Relaxed point defects in FeNi19O20 (P-1)

Each is one defect in a periodic cell, named by the atoms that it adds and removes. Nearby atoms may have rearranged, and its site needn't be the most stable one. Unless it was free, the lattice is the bulk crystal's, which may come from another functional.

One Ni vacancy (Fe2Ni37O40, net moment 2 μB), relaxed in r2SCAN+U:
79
Lattice="8.9006 -0.0113 -0.0079 -12.373 8.2066 0.0003 -13.3687 6.7057 10.0976" pbc="T T T"
O 4.451 0.007 0.004
O -0.483 3.283 0.003
O -2.944 4.8 0.042
O -5.545 6.558 0.07
Ni 0.003 1.33 0.619
Ni -2.468 2.963 0.63
Ni -4.916 4.634 0.595
Ni -7.46 6.257 0.627
Ni -9.94 7.879 0.628
O 6.942 0.984 1.268
O 4.436 2.663 1.263
O 1.975 4.305 1.258
O -9.417 5.976 1.268
O -11.892 7.653 1.376
Ni -2.485 5.659 1.843
Fe -4.888 7.277 1.777
Ni 2.467 2.378 1.885
Ni -0.012 4.019 1.884
Ni -7.442 8.938 1.886
O 0.487 2.089 2.52
O -1.986 3.716 2.532
O -4.469 5.4 2.507
O -6.898 7.012 2.522
O -9.405 8.643 2.516
Ni -3.961 3.424 3.148
Ni -6.448 5.06 3.153
Ni -8.916 6.709 3.157
Ni -11.372 8.364 3.183
Ni -13.859 10.003 3.167
O 2.958 3.115 3.764
O -8.415 4.777 3.784
O -1.995 6.399 3.786
O -4.483 8.027 3.757
O -15.838 9.699 3.782
Ni -1.497 4.468 4.416
Ni -3.967 6.102 4.423
Ni -6.445 7.746 4.42
Ni -8.915 9.389 4.415
Ni -11.394 11.034 4.417
O -3.467 4.174 5.029
O -5.946 5.818 5.031
O -8.425 7.449 5.047
O -10.899 9.094 5.058
O -13.37 10.726 5.053
Ni -5.457 3.862 5.664
Ni -7.922 5.509 5.682
Ni -10.391 7.15 5.68
Ni -12.882 8.803 5.679
Ni -15.356 10.441 5.682
O -1.006 5.207 6.299
O -12.373 6.871 6.346
O -5.949 8.487 6.295
O -8.422 10.113 6.304
O -10.919 11.77 6.307
Ni -7.925 8.201 6.941
Ni -10.393 9.851 6.94
Ni -12.876 11.486 6.946
Ni -3.018 4.891 6.971
Ni -5.459 6.512 6.968
O -17.363 12.781 7.458
O -7.424 6.258 7.572
O -9.951 7.906 7.581
O -12.357 9.502 7.579
O -14.855 11.191 7.568
Ni -9.381 5.959 8.2
Ni -14.373 9.277 8.197
Ni -16.834 10.949 8.232
Ni -19.251 12.545 8.225
Fe -11.945 7.512 8.256
O -13.853 7.416 8.793
O -7.441 8.916 8.824
O -18.814 10.589 8.841
O -12.389 12.213 8.825
O -23.673 13.925 8.794
Ni -6.904 6.981 9.441
Ni -9.393 8.644 9.463
Ni -11.891 10.306 9.463
Ni -14.422 11.952 9.462
O -11.402 8.323 10.059
